Relaxed surfaces of Zr5CuBi3 (P63/mcm)

Miller indices refer to the conventional cell with roughly a = 8.9 Å, c = 6.0 Å. A slab's termination, or an adsorbate's site, needn't be the most stable one. Unless it was free, the lattice is the bulk crystal's, which may come from another functional.

A (10-10) slab with Bi3CuZr beyond the crystal's formula (24 Bi, 8 Cu and 36 Zr atoms), relaxed in r2SCAN+rVV10:
68
Lattice="5.8846 0 0 0 17.4874 0 0 0 28.4222" pbc="T T F"
Bi 1.471 2.528 7.322
Bi 4.413 14.973 7.261
Bi 1.471 11.634 7.546
Bi 4.413 5.868 7.648
Zr 2.946 0.002 8.094
Zr 5.881 0.002 8.094
Zr 4.413 3.001 8.447
Zr 1.471 14.487 8.419
Zr 4.413 12.251 8.546
Zr 1.471 5.253 8.583
Bi 4.413 9.725 10.242
Bi 1.471 7.75 10.263
Zr 1.471 2.159 10.43
Cu 3.092 4.321 10.411
Cu 5.735 4.321 10.411
Zr 1.471 10.825 10.378
Cu 0.148 13.168 10.379
Cu 2.794 13.168 10.379
Zr 4.413 15.34 10.35
Zr 4.413 6.654 10.508
Bi 4.413 0.969 10.571
Bi 1.471 16.536 10.557
Zr 4.413 11.973 12.241
Zr 1.471 5.503 12.278
Zr 1.471 14.262 12.444
Zr 4.413 3.247 12.483
Zr 2.944 8.724 12.84
Zr 5.883 8.724 12.84
Zr 0.002 0.025 13.063
Zr 2.941 0.025 13.063
Bi 1.471 11.396 13.269
Bi 4.413 14.802 13.294
Bi 1.471 2.718 13.426
Bi 4.413 6.071 13.421
Bi 1.471 7.045 15.002
Bi 4.413 10.397 14.996
Bi 1.471 15.801 15.128
Bi 4.413 1.719 15.153
Zr 2.944 13.091 15.359
Zr 5.883 13.091 15.359
Zr 0.002 4.391 15.582
Zr 2.941 4.391 15.582
Zr 1.471 9.869 15.939
Zr 4.413 16.341 15.978
Zr 4.413 7.613 16.144
Zr 1.471 1.143 16.181
Zr 1.471 6.461 17.915
Bi 1.471 12.147 17.851
Bi 4.413 14.067 17.865
Zr 4.413 2.29 18.044
Cu 0.15 8.795 18.011
Cu 2.793 8.795 18.011
Zr 4.413 10.957 17.992
Cu 3.09 17.435 18.043
Cu 5.736 17.435 18.043
Zr 1.471 15.263 18.072
Bi 1.471 3.391 18.18
Bi 4.413 5.365 18.159
Zr 4.413 7.862 19.839
Zr 1.471 0.865 19.876
Zr 1.471 10.114 19.976
Zr 4.413 16.116 20.003
Zr 0.004 13.113 20.328
Zr 2.938 13.113 20.328
Bi 1.471 7.247 20.774
Bi 4.413 1.482 20.876
Bi 4.413 10.588 21.1
Bi 1.471 15.63 21.161

A (10-10) slab (12 Bi, 4 Cu and 20 Zr atoms), relaxed in r2SCAN+rVV10:
36
Lattice="5.8846 0 0 0 8.7437 0 0 0 28.4222" pbc="T T F"
Bi 1.471 2.602 7.319
Bi 4.413 6.142 7.319
Zr 0 0 8.026
Zr 2.942 0 8.026
Zr 4.413 3.265 8.479
Zr 1.471 5.479 8.479
Zr 1.471 2.114 10.39
Cu 0 4.372 10.393
Cu 2.942 4.372 10.393
Zr 4.413 6.629 10.39
Bi 4.413 1.019 10.458
Bi 1.471 7.725 10.458
Zr 4.413 3.257 12.389
Zr 1.471 5.487 12.389
Zr 0 0 12.965
Zr 2.942 0 12.965
Bi 1.471 2.67 13.34
Bi 4.413 6.073 13.34
Bi 4.413 1.702 15.083
Bi 1.471 7.042 15.083
Zr 0 4.372 15.457
Zr 2.942 4.372 15.457
Zr 1.471 1.115 16.033
Zr 4.413 7.629 16.033
Cu 0 0 18.029
Cu 2.942 0 18.029
Zr 4.413 2.258 18.032
Bi 1.471 3.353 17.964
Bi 4.413 5.391 17.964
Zr 1.471 6.486 18.032
Zr 1.471 1.107 19.943
Zr 4.413 7.637 19.943
Zr 0 4.372 20.396
Zr 2.942 4.372 20.396
Bi 4.413 1.77 21.103
Bi 1.471 6.974 21.103

A (10-10) slab with Bi2 beyond the crystal's formula (26 Bi, 8 Cu and 40 Zr atoms), relaxed in r2SCAN+rVV10:
74
Lattice="5.8846 0 0 0 17.4874 0 0 0 31.8669" pbc="T T F"
Bi 4.413 1.756 7.676
Bi 1.471 2.617 8.994
Bi 4.413 6.176 9.016
Bi 1.471 11.33 9.054
Bi 4.413 14.794 9.103
Zr 2.964 17.414 9.68
Zr 5.863 17.414 9.68
Zr 2.946 8.754 9.773
Zr 5.881 8.754 9.773
Zr 4.413 3.396 10.221
Zr 1.471 5.508 10.192
Zr 4.413 11.944 10.217
Zr 1.471 14.169 10.219
Zr 1.471 2.104 12.014
Bi 4.413 1.019 12.109
Cu 0.069 4.392 12.142
Cu 2.873 4.392 12.142
Zr 4.413 6.625 12.108
Zr 1.471 10.857 12.131
Cu 2.976 13.094 12.139
Cu 5.851 13.094 12.139
Bi 1.471 16.462 12.132
Bi 1.471 7.732 12.204
Bi 4.413 9.749 12.221
Zr 4.413 15.358 12.154
Zr 4.413 3.246 14.065
Zr 1.471 5.515 14.148
Zr 1.471 14.227 14.092
Zr 4.413 11.989 14.157
Zr 2.945 17.481 14.643
Zr 5.882 17.481 14.643
Zr 2.943 8.752 14.721
Zr 5.884 8.752 14.721
Bi 1.471 2.667 15
Bi 4.413 6.067 15.045
Bi 1.471 11.423 15.095
Bi 4.413 14.813 15.09
Bi 4.413 1.692 16.772
Bi 1.471 7.049 16.821
Bi 1.471 15.79 16.777
Bi 4.413 10.448 16.867
Zr 0.001 4.363 17.145
Zr 2.942 4.363 17.145
Zr 0.002 13.122 17.224
Zr 2.94 13.122 17.224
Zr 1.471 1.127 17.71
Zr 4.413 7.601 17.719
Zr 1.471 9.87 17.802
Zr 4.413 16.376 17.775
Bi 1.471 3.367 19.646
Cu 0.033 0.022 19.728
Cu 2.909 0.022 19.728
Zr 4.413 2.258 19.736
Bi 4.413 5.383 19.663
Cu 3.011 8.723 19.725
Cu 5.816 8.723 19.725
Bi 4.413 14.141 19.735
Zr 1.471 15.245 19.713
Zr 1.471 6.491 19.759
Bi 1.471 12.096 19.758
Zr 4.413 11.012 19.853
Zr 1.471 1.172 21.65
Zr 1.471 9.719 21.646
Zr 4.413 16.434 21.648
Zr 4.413 7.608 21.675
Zr 0.004 4.361 22.094
Zr 2.939 4.361 22.094
Zr 0.022 13.189 22.187
Zr 2.92 13.189 22.187
Bi 4.413 1.785 22.813
Bi 1.471 15.808 22.764
Bi 1.471 6.939 22.851
Bi 4.413 10.498 22.873
Bi 1.471 11.359 24.191

A (10-10) slab with Bi2 beyond the crystal's formula (14 Bi, 4 Cu and 20 Zr atoms), relaxed in r2SCAN+rVV10:
38
Lattice="5.8846 0 0 0 8.7437 0 0 0 31.8669" pbc="T T F"
Bi 4.413 1.733 7.678
Bi 1.471 2.593 9.003
Bi 4.413 6.08 9.073
Zr 2.966 8.678 9.708
Zr 5.861 8.678 9.708
Zr 1.471 5.448 10.199
Zr 4.413 3.328 10.253
Zr 1.471 2.091 12.033
Zr 4.413 6.599 12.146
Bi 4.413 0.996 12.153
Cu 0.057 4.368 12.167
Cu 2.885 4.368 12.167
Bi 1.471 7.716 12.157
Zr 4.413 3.234 14.102
Zr 1.471 5.512 14.139
Zr 2.945 -0.001 14.679
Zr 5.882 -0.001 14.679
Bi 1.471 2.672 15.035
Bi 4.413 6.059 15.07
Bi 4.413 1.7 16.831
Bi 1.471 7.056 16.797
Zr 0.003 4.372 17.188
Zr 2.939 4.372 17.188
Zr 4.413 7.603 17.728
Zr 1.471 1.137 17.765
Cu 2.999 0.004 19.7
Cu 5.828 0.004 19.7
Bi 1.471 3.376 19.714
Bi 4.413 5.4 19.71
Zr 1.471 6.517 19.721
Zr 4.413 2.281 19.834
Zr 1.471 1.044 21.614
Zr 4.413 7.667 21.668
Zr 0.024 4.437 22.159
Zr 2.918 4.437 22.159
Bi 1.471 7.035 22.794
Bi 4.413 1.778 22.864
Bi 1.471 2.639 24.189

A (10-10) slab with Bi6 beyond the crystal's formula (30 Bi, 8 Cu and 40 Zr atoms), relaxed in r2SCAN+rVV10:
78
Lattice="5.8846 0 0 0 17.4874 0 0 0 31.8669" pbc="T T F"
Bi 4.413 1.874 7.698
Bi 1.471 7.036 7.663
Bi 1.471 15.606 7.715
Bi 1.471 2.668 8.993
Bi 4.413 6.186 8.973
Bi 4.413 14.805 9.033
Bi 1.471 11.379 9.089
Zr 2.943 17.48 9.607
Zr 5.884 17.48 9.607
Zr 0.022 8.806 9.737
Zr 2.92 8.806 9.737
Zr 1.471 5.437 10.222
Zr 4.413 11.979 10.224
Zr 4.413 3.446 10.261
Zr 1.471 14.081 10.31
Zr 1.471 2.127 12.039
Zr 4.413 6.636 12.036
Bi 4.413 1.013 12.084
Zr 4.413 15.373 12.065
Bi 1.471 16.49 12.1
Cu 0.049 4.399 12.199
Cu 2.893 4.399 12.199
Bi 1.471 7.745 12.18
Bi 4.413 9.752 12.198
Zr 1.471 10.88 12.176
Cu 3.034 13.089 12.205
Cu 5.792 13.089 12.205
Zr 4.413 3.224 14.076
Zr 1.471 14.254 14.085
Zr 1.471 5.546 14.157
Zr 4.413 11.95 14.194
Zr 0.002 17.477 14.632
Zr 2.941 17.477 14.632
Zr 0.001 8.756 14.718
Zr 2.941 8.756 14.718
Bi 1.471 2.681 14.994
Bi 4.413 6.064 15.016
Bi 1.471 11.439 15.112
Bi 4.413 14.805 15.056
Bi 4.413 1.677 16.754
Bi 1.471 15.798 16.81
Bi 1.471 7.052 16.851
Bi 4.413 10.435 16.872
Zr 2.943 4.36 17.149
Zr 5.884 4.36 17.149
Zr 2.944 13.126 17.235
Zr 5.883 13.126 17.235
Zr 1.471 1.166 17.673
Zr 4.413 7.569 17.71
Zr 1.471 9.892 17.791
Zr 4.413 16.349 17.782
Cu 0.092 0.027 19.662
Cu 2.85 0.027 19.662
Zr 4.413 2.236 19.691
Bi 1.471 3.363 19.669
Bi 4.413 5.371 19.687
Cu 2.992 8.717 19.667
Cu 5.835 8.717 19.667
Zr 1.471 6.479 19.831
Zr 4.413 10.988 19.828
Bi 1.471 12.103 19.783
Bi 4.413 14.113 19.767
Zr 1.471 15.23 19.802
Zr 1.471 1.137 21.643
Zr 4.413 7.679 21.645
Zr 1.471 9.669 21.605
Zr 4.413 16.522 21.557
Zr 2.964 4.309 22.13
Zr 5.862 4.309 22.13
Zr 0.001 13.123 22.26
Zr 2.942 13.123 22.26
Bi 4.413 1.737 22.778
Bi 1.471 15.798 22.834
Bi 1.471 6.929 22.894
Bi 4.413 10.447 22.874
Bi 4.413 6.079 24.203
Bi 1.471 11.241 24.169
Bi 4.413 14.997 24.152

A (10-10) slab with Bi4Zr2 beyond the crystal's formula (28 Bi, 8 Cu and 42 Zr atoms), relaxed in r2SCAN+rVV10:
78
Lattice="5.8846 0 0 0 17.4874 0 0 0 33.8007" pbc="T T F"
Zr 1.471 0.872 7.953
Bi 4.413 1.542 8.361
Bi 1.471 15.582 8.509
Bi 4.413 6.168 10.004
Bi 1.471 11.298 10.022
Bi 1.471 2.827 10.134
Bi 4.413 14.772 10.107
Zr 0.025 17.456 10.543
Zr 2.917 17.456 10.543
Zr 0.002 8.735 10.764
Zr 2.94 8.735 10.764
Zr 4.413 3.331 11.106
Zr 1.471 5.617 11.201
Zr 4.413 11.939 11.2
Zr 1.471 14.094 11.173
Bi 4.413 1.011 13.039
Zr 1.471 2.115 13.053
Cu 0.014 4.392 13.083
Cu 2.929 4.392 13.083
Zr 4.413 6.644 13.083
Zr 1.471 10.861 13.122
Cu 2.991 13.093 13.13
Cu 5.835 13.093 13.13
Zr 4.413 15.373 13.086
Bi 1.471 16.459 13.054
Bi 1.471 7.767 13.216
Bi 4.413 9.755 13.204
Zr 4.413 3.242 15.013
Zr 1.471 5.491 15.086
Zr 4.413 11.986 15.142
Zr 1.471 14.244 15.051
Zr 0.002 17.474 15.582
Zr 2.94 17.474 15.582
Zr 2.947 8.763 15.707
Zr 5.88 8.763 15.707
Bi 1.471 2.66 15.974
Bi 4.413 6.069 16.016
Bi 4.413 14.808 16.046
Bi 1.471 11.438 16.083
Bi 4.413 1.677 17.718
Bi 1.471 7.047 17.784
Bi 4.413 10.455 17.827
Bi 1.471 15.795 17.755
Zr 0.005 4.352 18.094
Zr 2.938 4.352 18.094
Zr 2.944 13.129 18.218
Zr 5.883 13.129 18.218
Zr 1.471 1.13 18.659
Zr 4.413 7.625 18.715
Zr 1.471 9.874 18.788
Zr 4.413 16.359 18.75
Bi 1.471 3.361 20.597
Bi 4.413 5.349 20.584
Cu 0.049 0.022 20.671
Cu 2.893 0.022 20.671
Zr 4.413 2.254 20.679
Zr 1.471 6.471 20.718
Cu 2.956 8.723 20.718
Cu 5.871 8.723 20.718
Zr 4.413 11.001 20.748
Bi 4.413 14.144 20.747
Zr 1.471 15.23 20.715
Bi 1.471 12.105 20.762
Zr 1.471 1.176 22.601
Zr 4.413 7.499 22.6
Zr 4.413 16.509 22.627
Zr 1.471 9.784 22.694
Zr 2.945 4.38 23.036
Zr 5.882 4.38 23.036
Zr 2.967 13.147 23.258
Zr 5.86 13.147 23.258
Bi 4.413 10.289 23.667
Bi 1.471 15.831 23.694
Bi 4.413 1.818 23.779
Bi 1.471 6.948 23.797
Bi 4.413 15.021 25.291
Bi 1.471 11.573 25.44
Zr 4.413 12.243 25.847

A (10-10) slab with Bi5CuZr beyond the crystal's formula (26 Bi, 8 Cu and 36 Zr atoms), relaxed in r2SCAN+rVV10:
70
Lattice="5.8846 0 0 0 17.4874 0 0 0 31.8669" pbc="T T F"
Bi 1.471 15.83 7.628
Bi 4.413 14.931 8.936
Bi 1.471 2.609 9.085
Bi 1.471 11.47 9.219
Bi 4.413 5.947 9.343
Zr 0.013 0.046 9.732
Zr 2.93 0.046 9.732
Zr 4.413 3.081 10.162
Zr 1.471 14.258 10.171
Zr 1.471 5.326 10.31
Zr 4.413 12.209 10.279
Bi 1.471 7.785 12.018
Bi 4.413 9.738 12.012
Zr 4.413 15.349 11.991
Cu 3.069 4.343 12.141
Cu 5.758 4.343 12.141
Zr 1.471 10.867 12.117
Bi 4.413 0.971 12.221
Zr 1.471 2.159 12.158
Zr 4.413 6.665 12.214
Cu 0.068 13.151 12.192
Cu 2.874 13.151 12.192
Bi 1.471 16.501 12.194
Zr 1.471 5.523 14.013
Zr 4.413 11.939 14.057
Zr 4.413 3.238 14.166
Zr 1.471 14.279 14.169
Zr 2.946 8.735 14.596
Zr 5.881 8.735 14.596
Zr 0.007 0.014 14.736
Zr 2.936 0.014 14.736
Bi 1.471 11.41 15.03
Bi 4.413 14.799 14.999
Bi 1.471 2.721 15.107
Bi 4.413 6.067 15.123
Bi 1.471 7.048 16.743
Bi 4.413 1.706 16.837
Bi 4.413 10.395 16.76
Bi 1.471 15.804 16.868
Zr 2.949 13.101 17.131
Zr 5.878 13.101 17.131
Zr 0.003 4.381 17.271
Zr 2.939 4.381 17.271
Zr 1.471 9.878 17.701
Zr 4.413 16.324 17.698
Zr 1.471 1.176 17.81
Zr 4.413 7.592 17.854
Bi 1.471 12.145 19.646
Zr 4.413 2.249 19.749
Zr 1.471 6.451 19.653
Cu 0.126 8.773 19.726
Cu 2.816 8.773 19.726
Zr 4.413 10.957 19.709
Bi 4.413 14.102 19.673
Cu 3.011 17.452 19.675
Cu 5.816 17.452 19.675
Bi 4.413 5.33 19.849
Bi 1.471 3.377 19.855
Zr 1.471 15.254 19.876
Zr 1.471 0.907 21.588
Zr 4.413 7.79 21.557
Zr 1.471 10.034 21.704
Zr 4.413 16.345 21.696
Zr 2.955 13.07 22.135
Zr 5.872 13.07 22.135
Bi 1.471 7.168 22.524
Bi 4.413 1.646 22.648
Bi 4.413 10.506 22.782
Bi 1.471 15.672 22.931
Bi 4.413 14.773 24.239

A (10-10) slab with Bi6Zr2 beyond the crystal's formula (30 Bi, 8 Cu and 42 Zr atoms), relaxed in r2SCAN+rVV10:
80
Lattice="10.5395 0 0 3.9683 9.7639 0 0 0 33.8007" pbc="T T F"
Zr 5.628 9.108 7.949
Bi 10.834 1.95 8.387
Bi 7.526 6.859 8.386
Bi 3.305 7.543 8.493
Bi 10.276 5.142 10.019
Bi 4.29 4.528 10.085
Bi 11.421 9.592 10.083
Bi 3.114 0.322 10.243
Zr 8.932 2.441 10.602
Zr 7.267 4.914 10.602
Zr 5.558 7.319 10.633
Zr 14.483 9.716 10.633
Zr 1.863 3.08 11.133
Zr 12.578 6.692 11.077
Zr 9.166 7.888 11.134
Zr 5.425 1.878 11.283
Zr 7.967 0.043 13.112
Bi 10.55 1.785 13.108
Cu 3.596 2.461 13.11
Bi 7.297 3.135 13.121
Cu 1.994 4.875 13.114
Zr 4.682 4.922 13.115
Zr 9.857 4.86 13.06
Bi 7.269 6.659 13.108
Cu 10.878 7.334 13.112
Bi 3.915 7.955 13.103
Zr 6.514 9.703 13.143
Cu 9.245 9.727 13.108
Zr 5.394 1.86 15.035
Zr 1.858 3.038 15.068
Zr 12.632 6.727 15.083
Zr 9.123 7.901 15.07
Zr 8.907 2.439 15.641
Zr 7.256 4.888 15.638
Zr 5.606 7.326 15.628
Zr 3.97 9.761 15.631
Bi 3.057 0.28 16.041
Bi 4.209 4.606 16.047
Bi 10.291 5.157 16.027
Bi 11.46 9.487 16.038
Bi 11.129 2.166 17.774
Bi 6.672 2.717 17.754
Bi 7.824 7.042 17.76
Bi 3.39 7.6 17.763
Zr 3.625 2.435 18.163
Zr 12.513 4.884 18.16
Zr 10.879 7.326 18.17
Zr 9.243 9.761 18.172
Zr 8.788 0.596 18.718
Zr 9.023 4.285 18.732
Zr 5.726 9.186 18.731
Zr 5.487 5.463 18.766
Bi 3.612 0.664 20.693
Zr 6.198 2.401 20.685
Cu 8.886 2.447 20.687
Zr 1.023 2.463 20.741
Bi 3.584 4.188 20.68
Cu 7.285 4.862 20.691
Bi 10.87 5.538 20.693
Zr 13.453 7.28 20.688
Cu 5.604 7.36 20.692
Zr 8.335 7.384 20.658
Bi 10.934 9.132 20.698
Cu 3.971 9.753 20.688
Zr 5.456 5.445 22.518
Zr 8.842 0.631 22.724
Zr 9.018 4.242 22.667
Zr 5.683 9.199 22.666
Zr 5.323 0.004 23.167
Zr 3.613 2.409 23.199
Zr 12.488 4.882 23.199
Zr 10.905 7.371 23.168
Bi 7.767 7.001 23.558
Bi 6.591 2.795 23.716
Bi 3.428 7.495 23.718
Bi 11.144 2.181 23.781
Bi 11.544 9.543 25.307
Bi 3.355 0.464 25.415
Bi 10.586 5.373 25.414
Zr 9.221 7.979 25.852

A (10-10) slab with Bi12Zr8 beyond the crystal's formula (24 Bi, 4 Cu and 28 Zr atoms), relaxed in r2SCAN+rVV10:
56
Lattice="5.8846 0 0 0 17.4874 0 0 0 30.1445" pbc="T T F"
Bi 1.471 12.263 7.605
Bi 4.413 13.968 7.605
Zr 1.471 9.956 9.696
Zr 4.413 16.275 9.696
Zr 0 13.116 10.151
Zr 2.942 13.116 10.151
Bi 4.413 10.358 10.3
Bi 1.471 15.873 10.3
Bi 4.413 1.654 10.403
Bi 1.471 7.09 10.403
Bi 1.471 2.639 12.039
Bi 4.413 6.105 12.039
Bi 1.471 11.462 12.234
Bi 4.413 14.77 12.234
Zr 0.004 8.756 12.552
Zr 2.938 8.756 12.552
Zr 2.947 17.475 12.552
Zr 5.88 17.475 12.552
Zr 4.413 3.284 13.079
Zr 1.471 5.46 13.079
Zr 4.413 11.934 13.14
Zr 1.471 14.297 13.14
Bi 4.413 1.041 15.072
Zr 1.471 2.118 15.072
Cu 0 4.372 15.072
Cu 2.942 4.372 15.072
Zr 4.413 6.626 15.072
Bi 1.471 7.703 15.072
Bi 4.413 9.682 15.072
Zr 1.471 10.837 15.072
Cu 0 13.116 15.072
Cu 2.942 13.116 15.072
Zr 4.413 15.394 15.072
Bi 1.471 16.549 15.072
Zr 4.413 11.934 17.005
Zr 1.471 14.297 17.005
Zr 4.413 3.284 17.065
Zr 1.471 5.46 17.065
Zr 0.004 8.756 17.593
Zr 2.938 8.756 17.593
Zr 2.947 17.475 17.593
Zr 5.88 17.475 17.593
Bi 1.471 11.462 17.911
Bi 4.413 14.77 17.911
Bi 1.471 2.639 18.106
Bi 4.413 6.105 18.106
Bi 4.413 1.654 19.742
Bi 1.471 7.09 19.742
Bi 4.413 10.358 19.845
Bi 1.471 15.873 19.845
Zr 0 13.116 19.993
Zr 2.942 13.116 19.993
Zr 1.471 9.956 20.448
Zr 4.413 16.275 20.448
Bi 1.471 12.263 22.539
Bi 4.413 13.968 22.539

A (10-10) slab with Bi4 beyond the crystal's formula (16 Bi, 4 Cu and 20 Zr atoms), relaxed in r2SCAN+rVV10:
40
Lattice="5.8846 0 0 0 8.7437 0 0 0 31.8669" pbc="T T F"
Bi 4.413 1.851 7.7
Bi 1.471 6.893 7.7
Bi 1.471 2.642 9.009
Bi 4.413 6.102 9.009
Zr 0 0 9.632
Zr 2.942 0 9.632
Zr 4.413 3.389 10.28
Zr 1.471 5.354 10.28
Bi 4.413 0.998 12.122
Zr 1.471 2.125 12.068
Zr 4.413 6.619 12.068
Bi 1.471 7.746 12.122
Cu 0 4.372 12.238
Cu 2.942 4.372 12.238
Zr 4.413 3.193 14.136
Zr 1.471 5.551 14.136
Zr 0 0 14.668
Zr 2.942 0 14.668
Bi 1.471 2.692 15.036
Bi 4.413 6.052 15.036
Bi 4.413 1.68 16.831
Bi 1.471 7.064 16.831
Zr 0 4.372 17.199
Zr 2.942 4.372 17.199
Zr 1.471 1.179 17.73
Zr 4.413 7.565 17.73
Cu 0 0 19.629
Cu 2.942 0 19.629
Bi 1.471 3.374 19.745
Bi 4.413 5.37 19.745
Zr 4.413 2.247 19.799
Zr 1.471 6.497 19.799
Zr 1.471 0.982 21.587
Zr 4.413 7.761 21.587
Zr 0 4.372 22.235
Zr 2.942 4.372 22.235
Bi 4.413 1.73 22.858
Bi 1.471 7.014 22.858
Bi 1.471 2.521 24.167
Bi 4.413 6.223 24.167

A (10-10) slab with Bi8Zr8 beyond the crystal's formula (14 Bi, 2 Cu and 18 Zr atoms), relaxed in r2SCAN+rVV10:
34
Lattice="5.8846 0 0 0 8.7437 0 0 0 30.1445" pbc="T T F"
Bi 1.471 3.525 7.555
Bi 4.413 5.218 7.555
Zr 1.471 1.284 9.594
Zr 4.413 7.459 9.594
Bi 4.413 1.671 10.116
Zr 0 4.372 10.117
Zr 2.942 4.372 10.117
Bi 1.471 7.072 10.116
Bi 1.471 2.713 12.205
Bi 4.413 6.031 12.205
Zr 0 0 12.505
Zr 2.942 0 12.505
Zr 4.413 3.163 13.107
Zr 1.471 5.581 13.107
Bi 4.413 0.948 15.072
Zr 1.471 2.113 15.072
Cu 0 4.372 15.072
Cu 2.942 4.372 15.072
Zr 4.413 6.631 15.072
Bi 1.471 7.795 15.072
Zr 4.413 3.163 17.038
Zr 1.471 5.581 17.038
Zr 0 0 17.639
Zr 2.942 0 17.639
Bi 1.471 2.713 17.939
Bi 4.413 6.031 17.939
Bi 4.413 1.671 20.029
Zr 0 4.372 20.028
Zr 2.942 4.372 20.028
Bi 1.471 7.072 20.029
Zr 1.471 1.284 20.551
Zr 4.413 7.459 20.551
Bi 1.471 3.525 22.589
Bi 4.413 5.218 22.589

A (10-10) slab with Bi16Zr18 beyond the crystal's formula (28 Bi, 4 Cu and 38 Zr atoms), relaxed in r2SCAN+rVV10:
70
Lattice="5.8846 0 0 0 17.4874 0 0 0 30.1445" pbc="T T F"
Bi 1.471 2.986 7.317
Bi 4.413 5.648 7.496
Bi 1.471 12.306 7.541
Bi 4.413 13.963 7.543
Zr 4.413 2.799 7.729
Zr 4.413 16.246 9.546
Zr 1.471 1.15 9.609
Zr 4.413 7.537 9.632
Zr 1.471 10.037 9.564
Zr 2.981 4.349 10.034
Zr 5.846 4.349 10.034
Bi 1.471 7.069 10.132
Bi 4.413 10.445 10.108
Zr 0 13.109 10.108
Zr 2.942 13.109 10.108
Bi 1.471 15.771 10.142
Bi 4.413 1.618 10.401
Bi 1.471 2.71 12.176
Bi 4.413 6.031 12.191
Bi 1.471 11.459 12.2
Bi 4.413 14.786 12.176
Zr 2.947 8.754 12.494
Zr 5.88 8.754 12.494
Zr 0.015 17.462 12.552
Zr 2.927 17.462 12.552
Zr 4.413 3.197 13.14
Zr 1.471 5.555 13.07
Zr 4.413 11.924 13.101
Zr 1.471 14.324 13.12
Bi 1.471 7.774 15.048
Bi 4.413 9.699 15.042
Bi 4.413 0.969 15.097
Zr 1.471 2.115 15.067
Cu 0 4.372 15.072
Cu 2.942 4.372 15.072
Zr 4.413 6.628 15.078
Zr 1.471 10.854 15.079
Cu 0 13.116 15.072
Cu 2.942 13.116 15.072
Zr 4.413 15.377 15.065
Bi 1.471 16.532 15.103
Zr 1.471 5.546 17.005
Zr 4.413 11.907 17.024
Zr 1.471 14.307 17.044
Zr 4.413 3.189 17.075
Zr 2.958 8.769 17.592
Zr 5.869 8.769 17.592
Zr 0.004 17.477 17.651
Zr 2.938 17.477 17.651
Bi 4.413 14.772 17.944
Bi 1.471 2.713 17.953
Bi 4.413 6.034 17.968
Bi 1.471 11.445 17.969
Bi 1.471 7.126 19.743
Bi 4.413 1.674 20.013
Bi 4.413 10.46 20.003
Zr 0 13.122 20.036
Zr 2.943 13.122 20.036
Bi 1.471 15.787 20.036
Zr 0.039 4.395 20.111
Zr 2.904 4.395 20.111
Zr 1.471 1.207 20.512
Zr 4.413 7.594 20.536
Zr 1.471 9.985 20.598
Zr 4.413 16.194 20.58
Zr 1.471 5.945 22.415
Bi 1.471 3.096 22.648
Bi 1.471 12.268 22.601
Bi 4.413 13.925 22.604
Bi 4.413 5.758 22.828
